Relaxed structures: KNa2Au3As2

In KNa2Au3As2, one Na atom in 8 was replaced by Sr or Pb. All runs used one cell of 32 atoms, in which the atoms and the lattice relaxed.

KNa2Au3As2 (R-3m), relaxed in r2SCAN (our DFT code):
{"group": "R-3m", "cell": {"a": 5.829, "c": 19.595}, "sites": [["As", "6c", 0, 0, 0.2629], ["Au", "9d", 0, 0.5, 0.5], ["K", "3a", 0, 0, 0], ["Na", "6c", 0, 0, 0.4163]]}

KNa2Au3As2 (R-3m), relaxed in r2SCAN+SOC (our DFT code):
{"group": "R-3m", "cell": {"a": 5.803, "c": 19.594}, "sites": [["As", "6c", 0, 0, 0.2629], ["Au", "9d", 0, 0.5, 0.5], ["K", "3a", 0, 0, 0], ["Na", "6c", 0, 0, 0.4168]]}

KNa2Au3As2 (R-3m), relaxed in r2SCAN-L (VASP):
{"group": "R-3m", "cell": {"a": 5.874, "c": 19.534}, "sites": [["As", "6c", 0, 0, 0.2643], ["Au", "9d", 0, 0.5, 0.5], ["K", "3a", 0, 0, 0], ["Na", "6c", 0, 0, 0.4193]]}

KNa2Au3As2 (R-3m), relaxed in LDA (SIESTA):
{"group": "R-3m", "cell": {"a": 5.673, "c": 19.265}, "sites": [["As", "6c", 0, 0, 0.2677], ["Au", "9d", 0, 0.5, 0.5], ["K", "3a", 0, 0, 0], ["Na", "6c", 0, 0, 0.4189]]}

Sr substituting for Na in KNa2Au3As2 (R-3m), 1 in 8, relaxed in r2SCAN (our DFT code):
{"group": "R3m", "cell": {"a": 11.684, "c": 19.635}, "sites": [["As", "3a", 0, 0, 0.2413], ["As", "3a", 0, 0, 0.7606], ["As", "9b", 0.004, 0.502, 0.7636], ["As", "9b", 0.1671, 0.3342, 0.5699], ["Au", "9b", 0.0832, 0.1664, 0.6651], ["Au", "9b", 0.1678, 0.0839, 0.3357], ["Au", "18c", 0.0838, 0.4163, 0.6661], ["K", "3a", 0, 0, 0.5], ["K", "9b", 0.0111, 0.5056, 0.502], ["Na", "3a", 0, 0, 0.91], ["Na", "9b", 0.1671, 0.3341, 0.2503], ["Na", "9b", 0.1674, 0.3347, 0.4158], ["Sr", "3a", 0, 0, 0.0842]]}

Sr substituting for Na in KNa2Au3As2 (R-3m), 1 in 8, relaxed in PBEsol (our DFT code):
{"group": "R3m", "cell": {"a": 11.555, "c": 19.572}, "sites": [["As", "3a", 0, 0, 0.2401], ["As", "3a", 0, 0, 0.7615], ["As", "9b", 0.0037, 0.5018, 0.7643], ["As", "9b", 0.1671, 0.3341, 0.5692], ["Au", "9b", 0.0832, 0.1665, 0.6651], ["Au", "9b", 0.1675, 0.0838, 0.3356], ["Au", "18c", 0.0839, 0.4165, 0.6661], ["K", "3a", 0, 0, 0.5001], ["K", "9b", 0.0107, 0.5054, 0.5019], ["Na", "3a", 0, 0, 0.9111], ["Na", "9b", 0.1668, 0.3335, 0.251], ["Na", "9b", 0.1674, 0.3347, 0.4151], ["Sr", "3a", 0, 0, 0.0838]]}

Sr substituting for Na in KNa2Au3As2 (R-3m), 1 in 8, relaxed in r2SCAN+SOC (our DFT code):
{"group": "R3m", "cell": {"a": 11.631, "c": 19.644}, "sites": [["As", "3a", 0, 0, 0.2411], ["As", "3a", 0, 0, 0.7608], ["As", "9b", 0.0036, 0.5018, 0.7636], ["As", "9b", 0.167, 0.334, 0.57], ["Au", "9b", 0.0832, 0.1664, 0.6652], ["Au", "9b", 0.1678, 0.0839, 0.3355], ["Au", "18c", 0.0837, 0.4163, 0.6661], ["K", "3a", 0, 0, 0.5], ["K", "9b", 0.0109, 0.5055, 0.5019], ["Na", "3a", 0, 0, 0.9105], ["Na", "9b", 0.167, 0.3341, 0.2507], ["Na", "9b", 0.1673, 0.3345, 0.4154], ["Sr", "3a", 0, 0, 0.0839]]}

Sr substituting for Na in KNa2Au3As2 (R-3m), 1 in 8, relaxed in HSE06 (our DFT code):
{"group": "R3m", "cell": {"a": 11.803, "c": 19.645}, "sites": [["As", "3a", 0, 0, 0.2434], ["As", "3a", 0, 0, 0.7592], ["As", "9b", 0.0056, 0.5028, 0.7622], ["As", "9b", 0.167, 0.3341, 0.571], ["Au", "9b", 0.0833, 0.1666, 0.665], ["Au", "9b", 0.1684, 0.0842, 0.3361], ["Au", "18c", 0.0843, 0.4166, 0.666], ["K", "3a", 0, 0, 0.5001], ["K", "9b", 0.0122, 0.5061, 0.5018], ["Na", "3a", 0, 0, 0.909], ["Na", "9b", 0.0001, 0.5, 0.9157], ["Na", "9b", 0.1672, 0.3345, 0.4169], ["Sr", "3a", 0, 0, 0.0859]]}

Sr substituting for Na in KNa2Au3As2 (R-3m), 1 in 8, relaxed in LDA (SIESTA):
{"group": "R3m", "cell": {"a": 11.381, "c": 19.33}, "sites": [["As", "3a", 0, 0, 0.2374], ["As", "3a", 0, 0, 0.765], ["As", "9b", 0.0046, 0.5023, 0.7683], ["As", "9b", 0.1671, 0.3342, 0.5651], ["Au", "9b", 0.0833, 0.1666, 0.6649], ["Au", "9b", 0.1673, 0.0837, 0.3367], ["Au", "18c", 0.0829, 0.416, 0.6655], ["K", "3a", 0, 0, 0.5004], ["K", "9b", 0.0106, 0.5053, 0.5015], ["Na", "3a", 0, 0, 0.9129], ["Na", "9b", 0.0005, 0.5003, 0.9194], ["Na", "9b", 0.1676, 0.3352, 0.4135], ["Sr", "3a", 0, 0, 0.083]]}

Pb substituting for Na in KNa2Au3As2 (R-3m), 1 in 8, relaxed in r2SCAN (our DFT code) (doubtful):
{"group": "R3m", "cell": {"a": 11.669, "c": 19.612}, "sites": [["As", "3a", 0, 0, 0.2381], ["As", "3a", 0, 0, 0.7634], ["As", "9b", 0.003, 0.5015, 0.2368], ["As", "9b", 0.0037, 0.5019, 0.7632], ["Au", "9b", 0.0829, 0.1658, 0.6671], ["Au", "9b", 0.167, 0.0835, 0.3346], ["Au", "18c", 0.0807, 0.4139, 0.6655], ["K", "3a", 0, 0, 0.5], ["K", "9b", 0.0028, 0.5014, 0.5007], ["Na", "3a", 0, 0, 0.9154], ["Na", "9b", 0.1669, 0.3338, 0.2504], ["Na", "9b", 0.1669, 0.3339, 0.4165], ["Pb", "3a", 0, 0, 0.0816]]}

Pb substituting for Na in KNa2Au3As2 (R-3m), 1 in 8, relaxed in PBEsol (our DFT code):
{"group": "R3m", "cell": {"a": 11.522, "c": 19.583}, "sites": [["As", "3a", 0, 0, 0.2381], ["As", "3a", 0, 0, 0.7638], ["As", "9b", 0.0028, 0.5014, 0.2359], ["As", "9b", 0.0046, 0.5023, 0.7642], ["Au", "9b", 0.083, 0.166, 0.6667], ["Au", "9b", 0.1678, 0.0839, 0.3347], ["Au", "18c", 0.0824, 0.4154, 0.6657], ["K", "3a", 0, 0, 0.4998], ["K", "9b", 0.0031, 0.5015, 0.5007], ["Na", "3a", 0, 0, 0.9155], ["Na", "9b", 0.167, 0.3339, 0.2513], ["Na", "9b", 0.1674, 0.3348, 0.4156], ["Pb", "3a", 0, 0, 0.0814]]}

Pb substituting for Na in KNa2Au3As2 (R-3m), 1 in 8, relaxed in r2SCAN+SOC (our DFT code):
{"group": "R3m", "cell": {"a": 11.641, "c": 19.589}, "sites": [["As", "3a", 0, 0, 0.2366], ["As", "3a", 0, 0, 0.7634], ["As", "9b", 0.0014, 0.5007, 0.2375], ["As", "9b", 0.1674, 0.3347, 0.0963], ["Au", "9b", 0.0829, 0.1658, 0.6671], ["Au", "9b", 0.1658, 0.0829, 0.3336], ["Au", "18c", 0.0005, 0.2543, 0.9995], ["K", "3a", 0, 0, 0.5007], ["K", "9b", 0.0012, 0.5006, 0.5003], ["Na", "3a", 0, 0, 0.9161], ["Na", "9b", 0.0003, 0.5002, 0.0831], ["Na", "9b", 0.1668, 0.3336, 0.2507], ["Pb", "3a", 0, 0, 0.0806]]}

Pb substituting for Na in KNa2Au3As2 (R-3m), 1 in 8, relaxed in LDA (SIESTA):
{"group": "R3m", "cell": {"a": 11.35, "c": 19.323}, "sites": [["As", "3a", 0, 0, 0.2336], ["As", "3a", 0, 0, 0.7673], ["As", "9b", 0.0021, 0.501, 0.2319], ["As", "9b", 0.003, 0.5015, 0.7686], ["Au", "9b", 0.083, 0.1661, 0.6665], ["Au", "9b", 0.167, 0.0835, 0.3349], ["Au", "18c", 0.0815, 0.4147, 0.666], ["K", "3a", 0, 0, 0.5001], ["K", "9b", 0.0032, 0.5016, 0.5007], ["Na", "3a", 0, 0, 0.9159], ["Na", "9b", 0.1669, 0.3338, 0.2532], ["Na", "9b", 0.1677, 0.3354, 0.414], ["Pb", "3a", 0, 0, 0.0778]]}
